Computed properties of RbGaAsH (P3m1)

RbGaAsH was built from RbAlAsH (P3m1; itself a constructed crystal) by replacing Al by Ga.

Method
Structure relaxed by r2SCAN in the program VASP. Also run on that structure: G0W0@HSE06 (VASP).

Computing times, on virtual CPUs of a shared Intel Xeon server
Method | k-points | One run
r2SCAN (VASP) | 8×8×5 | not given
MS2 (GPAW) | 8×8×5 | 1.9 min on 2 CPUs
DD-r2SCANH (VASP) | 4×4×3 | not given
HSE06 (VASP) | 4×4×3 | not given
G0W0@HSE06 (VASP) | 4×4×2 | not given
evGW@r2SCAN (VASP) | 4×4×2 | not given
One run is the wall time to compute the 4-atom cell from scratch, at fixed geometry with those k-points, plus any analysis of its bands, orbitals and charges, which differs between methods. One run of DD-r2SCANH (VASP) leaves out the run for its permittivity. Semilocal runs correct the energies, forces and stresses of HSE06 (VASP) for a coarse k-mesh, and a single run's time leaves them out.

The G0W0@HSE06 gap is rough, as its basis and k-mesh aren't fully converged. A mobility here is the drift mobility that phonons alone allow, with no impurities, defects or alloy disorder; a Hall mobility can be 0.6 to 2 times that. It is from the Boltzmann equation at the r2SCAN geometry, with bands fitted to a separate HSE06 run and spin–orbit coupling added. The phonons and couplings are PBEsol's, as the program for them takes no meta-GGA. The phonons are adjusted to match the speeds of sound and zone-centre vibrations of r2SCAN (VASP), and PBEsol's permittivity is lowered by a rule tuned to measured ones. In tests with r2SCAN the mobility was 0.7 to 1.2 times the highest measured one for the purest crystals (Si, Ge, GaAs and InP). Across 33 crystals this ratio was typically 1.3, as it was with PBEsol, and between 0.8 and 5 in four cases out of five. A change of under about 10% can be numerical.

Structure
data_RbGaAsH
_symmetry_space_group_name_H-M 'P3m1'
_symmetry_Int_Tables_number 156
_cell_length_a 4.099
_cell_length_b 4.099
_cell_length_c 6.264
_cell_angle_alpha 90
_cell_angle_beta 90
_cell_angle_gamma 120
loop_
_atom_site_label
_atom_site_fract_x
_atom_site_fract_y
_atom_site_fract_z
H1 0.3333 0.6667 0.2026
Ga1 0.3333 0.6667 0.4625
As1 0.6667 0.3333 0.5904
Rb1 0 0 0.0042

Properties
Method | Band gap (eV) | Formation energy (eV/atom) | Volume per atom (Å³) | Electron mobility at 300 K (mean over directions), in cm²/(V s)
r2SCAN | 1.33 | −0.486 | 22.79 | 819
G0W0@HSE06 | 2.25 | n/a | n/a | n/a

In r2SCAN the gap is direct; the valence edge is mainly As p and Ga p; the conduction edge is mainly Ga s and As s. evGW@r2SCAN tends to overestimate gaps. The self-consistent evGW@r2SCAN in the program VASP gives a band gap of 2.28 eV. optPBE-vdW typically makes a semiconductor's gap 1.0 eV too narrow. OptPBE-vdW in the program VASP disagrees on the band gap, giving 0.68 eV. WC in the program GPAW disagrees on the formation energy, giving −0.359 eV/atom.

Stability
At 0 K, r2SCAN finds no imaginary vibration at the zone centre.